Relaxed point defects in In7AlAs8 (F-43m)

Each is one defect in a periodic cell, named by the atoms that it adds and removes. Nearby atoms may have rearranged, and its site needn't be the most stable one. Unless it was free, the lattice is the bulk crystal's, which may come from another functional.

One interstitial Pd atom (Al4As32In28Pd, charge +4), relaxed in r2SCAN+rVV10:
65
Lattice="0 12.0546 0 -12.0546 0 0 0 0 12.0546" pbc="T T T"
Al -12.032 6.002 0.027
In -2.998 9.021 0.021
In -12.043 12.035 0.008
Al -6.019 12.049 0.023
In -9.054 2.971 0.06
As -1.402 7.478 1.43
As -4.536 10.629 1.426
As -7.484 1.395 1.463
As -1.501 1.504 1.532
As -10.625 4.542 1.467
As -10.52 10.521 1.532
As -4.537 4.426 1.564
As -7.599 7.487 1.565
Pd -5.552 6.473 2.596
In -12.025 2.983 3.041
In -2.848 6.035 3.021
In -12.027 9.014 3.021
In -5.984 9.182 3.005
In -9.041 12.051 3.042
In -3.004 12.053 3.029
In -6.068 2.914 3.063
In -9.106 5.955 3.071
As -1.396 10.624 4.549
As -10.605 1.417 4.62
As -4.524 1.452 4.56
As -1.515 4.455 4.578
As -7.463 4.557 4.589
As -10.572 7.5 4.56
As -7.565 10.507 4.574
As -4.605 7.427 4.695
In -9.024 2.99 6.035
In -2.907 9.108 6.027
In -3.046 2.969 6.08
In -12.046 5.994 6.065
Al -6.067 5.962 6.105
In -9.056 8.982 6.076
Al -12.042 12.036 6.055
In -6.024 12.023 6.064
As -1.441 1.421 7.487
As -4.588 4.546 7.509
As -7.484 7.436 7.509
As -1.502 7.508 7.55
As -4.507 10.517 7.548
As -10.601 10.586 7.486
As -7.535 1.48 7.56
As -10.535 4.482 7.559
In -12.048 2.979 9.046
In -3.014 5.996 9.033
In -6.027 9.01 9.026
In -6.006 2.983 9.057
In -9.045 6.018 9.062
In -12.026 9.04 9.054
In -9.042 12.029 9.051
In -2.984 12.052 9.059
As -4.489 7.537 10.538
As -4.585 1.429 10.635
As -10.545 1.479 10.571
As -7.566 4.457 10.576
As -1.406 4.602 10.589
As -10.599 7.44 10.639
As -1.498 10.522 10.566
As -7.417 10.616 10.59
In -6.008 6.019 11.93
In -2.92 2.999 11.969
In -9.026 9.103 11.967

One interstitial Pd atom (Al4As32In28Pd), relaxed in r2SCAN+rVV10:
65
Lattice="0 12.0546 0 -12.0546 0 0 0 0 12.0546" pbc="T T T"
In -2.94 2.934 0.001
In -5.992 5.982 0.022
In -8.981 8.978 0.01
As -7.521 1.444 1.373
As -10.634 4.592 1.431
As -1.427 7.539 1.377
As -4.594 10.632 1.436
As -1.459 1.454 1.543
As -4.446 4.482 1.476
As -10.501 10.517 1.485
As -7.49 7.486 1.554
In -9.045 0.018 2.991
In -6.092 2.93 2.97
In -12.026 3.013 3.024
In -9.081 6.013 3.024
In -2.909 6.124 2.99
In -6.002 9.068 3.027
In -0.001 9.066 2.993
In -3.029 12.044 3.027
Pd -5.405 5.427 3.766
As -4.551 1.492 4.514
As -1.481 4.539 4.505
As -10.577 7.547 4.518
As -7.543 10.57 4.507
As -10.626 1.406 4.584
As -7.613 4.532 4.628
As -1.428 10.62 4.573
As -4.546 7.605 4.654
Al -0.024 0.007 6.033
In -3.072 3.081 5.975
In -11.994 5.972 6.037
In -9.068 9.072 6.006
In -5.981 11.991 6.036
In -9.027 2.859 6.077
Al -6.063 6.023 6.063
In -2.858 9.027 6.09
As -1.478 1.493 7.415
As -7.494 7.506 7.445
As -10.489 4.471 7.536
As -4.601 4.603 7.5
As -4.458 10.51 7.54
As -10.627 10.625 7.473
As -7.466 1.436 7.581
As -1.436 7.457 7.588
In -2.999 0.046 9.015
In -0.032 3.025 9.007
In -9.025 6.048 9.023
In -6.034 9.045 9.017
In -5.995 3.012 9.069
In -3.032 6.016 9.077
In -12.013 9.034 9.064
In -9.049 12.033 9.061
As -10.579 1.507 10.526
As -7.527 4.533 10.538
As -1.498 10.566 10.519
As -4.576 1.426 10.629
As -1.448 4.569 10.616
As -10.592 7.45 10.627
As -4.55 7.538 10.554
As -7.472 10.589 10.612
In -9.082 3.049 12.011
Al -0.012 6.023 12.041
In -3.042 9.089 12.018
Al -6.038 12.044 12.04
In -12.022 12.017 12.052

One interstitial Pd atom (Al4As32In28Pd, charge +3, atomic moments summing to 0.6 μB), loosely relaxed in r2SCAN+rVV10:
65
Lattice="0 12.0546 0 -12.0546 0 0 0 0 12.0546" pbc="T T T"
Al -6.029 0.006 0.008
In -9.072 2.978 0.032
Al -12.044 6.02 0.011
In -3.017 9.027 0.004
As -7.499 1.407 1.444
As -10.638 4.551 1.443
As -1.418 7.488 1.422
As -4.554 10.633 1.415
As -1.512 1.513 1.509
As -4.545 4.435 1.534
As -7.621 7.506 1.528
As -10.543 10.547 1.517
Pd -5.579 6.471 2.61
In -9.056 0.013 3.033
In -3.017 0.014 3.011
In -6.071 2.926 3.04
In -12.035 2.988 3.023
In -9.118 5.974 3.04
In -2.879 6.064 3.029
In -12.034 9.025 3.011
In -5.985 9.171 3.011
As -4.543 1.457 4.546
As -1.526 4.458 4.545
As -10.586 7.501 4.546
As -7.577 10.512 4.545
As -1.402 10.643 4.532
As -10.611 1.437 4.609
As -7.461 4.583 4.56
As -4.589 7.45 4.699
Al -12.049 -0.001 6.042
In -9.032 3.026 6.016
In -0.024 6.003 6.048
In -2.918 9.151 6.033
In -3.053 2.979 6.059
Al -6.063 5.982 6.081
In -9.065 8.992 6.057
In -6.053 12.033 6.052
As -1.451 1.432 7.474
As -7.551 1.503 7.538
As -10.55 4.505 7.541
As -4.596 4.554 7.489
As -7.493 7.445 7.49
As -1.52 7.526 7.533
As -4.528 10.541 7.544
As -10.612 10.595 7.469
In -6.011 2.989 9.046
In -0.002 2.995 9.031
In -3.033 6.014 9.021
In -12.03 9.045 9.045
In -6.033 9.012 9.02
In -9.053 12.045 9.032
In -3.001 0.016 9.056
In -9.055 6.035 9.054
As -7.579 4.458 10.547
As -4.516 7.528 10.537
As -1.515 10.524 10.544
As -4.588 1.446 10.63
As -10.567 1.479 10.55
As -1.414 4.621 10.569
As -10.599 7.459 10.633
As -7.427 10.632 10.569
In -6.051 6.021 11.949
In -2.929 3.028 11.972
In -9.036 9.14 11.975
In -0.016 12.042 12.05

One interstitial Pd atom (Al8As64In56Pd, charge +2), relaxed in r2SCAN+rVV10:
129
Lattice="-12.0546 0 12.0546 0 12.0546 12.0546 -12.0546 12.0546 0" pbc="T T T"
In -6.025 6.027 0.001
As -1.52 1.5 1.501
As -4.525 4.521 1.507
As -7.536 7.53 1.51
As -10.552 10.541 1.495
In -6.037 3.016 3.019
In -0.023 3.004 3.01
In -3.023 6.031 3.013
In -12.051 9.048 3.029
In -6.017 9.029 3.01
In -15.066 12.047 3.027
In -9.048 12.025 3.016
As -4.519 1.517 4.524
As -1.513 4.525 4.523
As -10.54 7.534 4.522
As -7.529 10.542 4.523
As -7.468 4.587 4.592
As -4.582 7.472 4.585
As -13.5 10.613 4.591
As -10.638 13.474 4.554
In -12.045 6.033 6.037
Al -6.034 6.039 6.024
In -15.064 9.038 6.024
In -9.047 9.039 6.039
In -3.014 9.032 6.019
In -6.033 12.036 6.035
In -18.074 12.065 6.035
Al -12.069 12.052 6.032
In -9.084 14.963 6.038
In -15.073 15.072 6.039
In -12.066 18.068 6.034
As -7.55 1.501 7.534
As -10.554 4.513 7.534
As -4.596 4.594 7.466
As -13.565 7.536 7.538
As -7.477 7.474 7.473
As -1.509 7.536 7.548
As -16.577 10.549 7.531
As -4.513 10.548 7.535
As -10.617 10.619 7.467
As -13.503 13.507 7.473
As -10.532 16.584 7.526
As -7.521 13.55 7.556
In -6.026 3.008 9.014
In -9.05 6.031 9.022
In -12.052 9.044 9.032
In -6.052 9.053 9.026
In -15.057 12.043 9.03
In -9.053 12.037 9.046
In -3.014 12.059 9.048
In -12.06 15.056 9.037
In -15.081 18.059 9.041
In -15.062 6.015 9.052
In -18.079 9.047 9.055
As -7.549 4.511 10.527
As -4.511 7.581 10.542
As -1.504 10.548 10.55
As -10.54 1.513 10.556
As -13.499 4.582 10.615
As -16.57 7.536 10.552
As -10.625 7.46 10.594
As -19.531 10.604 10.614
As -13.56 10.55 10.556
As -7.466 10.624 10.613
As -16.664 13.479 10.581
As -4.584 13.5 10.608
As -10.55 13.57 10.553
As -13.506 16.649 10.619
As -7.531 16.573 10.554
As -10.61 19.517 10.608
Al -12.077 6.035 12.048
In -5.992 5.996 11.96
In -9.084 9.06 11.985
Al -18.088 12.033 12.044
In -15.034 14.963 11.984
In -3.019 15.069 12.047
In -9.039 21.082 12.047
In -12.053 0.002 12.054
In -15.07 9.037 12.065
In -12.048 12.045 12.054
Al -6.031 12.073 12.058
In -21.094 15.077 12.077
In -9.04 15.07 12.069
Al -12.05 18.09 12.064
In -15.055 21.109 12.089
As -10.655 4.575 13.482
As -13.508 7.47 13.502
As -16.647 10.612 13.495
As -4.58 10.635 13.495
As -19.547 13.465 13.48
As -7.474 13.504 13.503
As -16.485 16.581 13.539
As -10.613 16.644 13.495
As -13.479 19.545 13.505
As -7.556 7.606 13.578
As -10.545 10.548 13.573
As -13.552 13.551 13.586
Pd -18.575 17.586 14.626
In -18.073 14.944 15.043
In -9.168 5.995 15.102
In -12.087 9.049 15.059
In -6.003 9.086 15.086
In -15.073 12.022 15.068
In -9.038 12.068 15.07
In -12.034 15.076 15.072
In -15.017 18.102 15.083
In -9.038 18.064 15.071
As -10.572 7.581 16.604
As -7.54 10.567 16.593
As -10.61 13.5 16.636
As -16.558 13.563 16.602
As -13.545 16.576 16.592
As -16.638 19.528 16.631
As -13.5 10.617 16.651
As -19.554 16.654 16.752
Al -12.056 12.066 18.083
In -15.056 15.085 18.112
In -9.04 15.069 18.071
Al -18.073 18.108 18.122
In -21.079 21.107 18.116
As -10.621 10.619 19.528
As -13.5 13.496 19.534
As -16.632 16.652 19.534
As -19.523 19.544 19.552
In -18.064 15.078 21.101
In -12.062 15.061 21.105
In -21.082 18.087 21.107
In -24.094 21.092 21.102
In -21.1 24.093 21.105
